Relaxed structures: P21/c MoO2(010) on Pnma SnSe(100)

3 cells of MoO2(010) on 4 of SnSe(100), with [201] along [001]; the film is strained by −2.6% and −3.8% in the plane and +3.6% along its normal. The learned potential PET-MAD placed the film on the substrate, for up to three pairs of terminations. DFT then relaxed up to 6 Å on each side of the interface, with the rest of the substrate held and the rest of the film rigid, and the same atoms of each slab alone.

The strained slab of P21/c MoO2(010) alone (30 Mo and 60 O atoms), relaxed in r2SCAN+rVV10:
90
Lattice="0 9.2161 0 -8.2244 -4.6081 0 0 0 25.92" pbc="T T F"
O -7.209 -1.293 6.731
O -5.868 0.982 6.737
O -0.386 0.982 6.737
O -4.467 3.315 6.731
O -3.127 5.59 6.737
O -1.726 7.923 6.731
Mo -7.539 -2.68 8.018
Mo -4.798 1.929 8.018
Mo -2.056 6.537 8.018
Mo -6.25 -0.34 8.082
Mo -0.767 -0.34 8.082
Mo -3.508 4.268 8.082
O -5.755 -2.13 8.722
O -4.417 0.099 8.659
O -3.013 2.478 8.722
O -7.159 4.707 8.659
O -1.676 4.707 8.659
O -0.272 7.086 8.722
O -5.814 2.479 9.444
O -0.331 2.479 9.444
O -3.072 7.087 9.444
O -7.335 0.252 9.492
O -1.851 0.252 9.492
O -4.593 4.86 9.492
Mo -3.59 -0.457 10.446
Mo -6.332 4.151 10.446
Mo -0.849 4.151 10.446
Mo -4.745 -2.552 10.493
Mo -7.487 2.056 10.493
Mo -2.004 2.056 10.493
O -6.448 -3.236 11.347
O -3.707 1.372 11.347
O -0.965 5.98 11.347
O -5.237 -0.911 11.451
O -7.978 3.697 11.451
O -2.495 3.697 11.451
O -7.97 -0.918 11.928
O -2.487 -0.918 11.928
O -5.228 3.69 11.928
O -6.448 1.38 12.001
O -0.965 1.38 12.001
O -3.706 5.989 12.001
Mo -7.483 -2.559 12.925
Mo -4.741 2.049 12.925
Mo -2 6.658 12.925
Mo -6.364 -0.411 12.988
Mo -0.881 -0.411 12.988
Mo -3.623 4.197 12.988
O -5.921 -2.037 14.033
O -4.686 0.279 13.951
O -3.179 2.571 14.033
O -7.427 4.887 13.951
O -1.944 4.888 13.951
O -0.438 7.179 14.033
O -5.902 2.566 14.44
O -0.419 2.566 14.44
O -3.161 7.174 14.44
O -7.419 0.271 14.543
O -1.936 0.271 14.543
O -4.678 4.879 14.543
Mo -3.622 -0.41 15.418
Mo -6.364 4.198 15.418
Mo -0.881 4.198 15.418
Mo -4.768 -2.541 15.479
Mo -7.51 2.067 15.479
Mo -2.027 2.067 15.479
O -6.444 -3.233 16.5
O -3.702 1.375 16.5
O -0.961 5.984 16.5
O -5.214 -0.919 16.556
O -7.956 3.689 16.556
O -2.473 3.689 16.556
O -8.017 -0.889 17.074
O -2.534 -0.889 17.074
O -6.529 1.418 17.134
O -1.046 1.418 17.134
O -5.276 3.72 17.074
O -3.788 6.026 17.134
Mo -7.521 -2.609 17.89
Mo -4.779 1.999 17.89
Mo -2.038 6.607 17.89
Mo -6.304 -0.398 17.963
Mo -0.821 -0.398 17.963
Mo -3.562 4.21 17.963
O -7.864 -4.045 19.114
O -5.122 0.563 19.114
O -2.381 5.171 19.114
O -6.789 -1.608 19.34
O -4.048 3 19.34
O -1.306 7.608 19.34
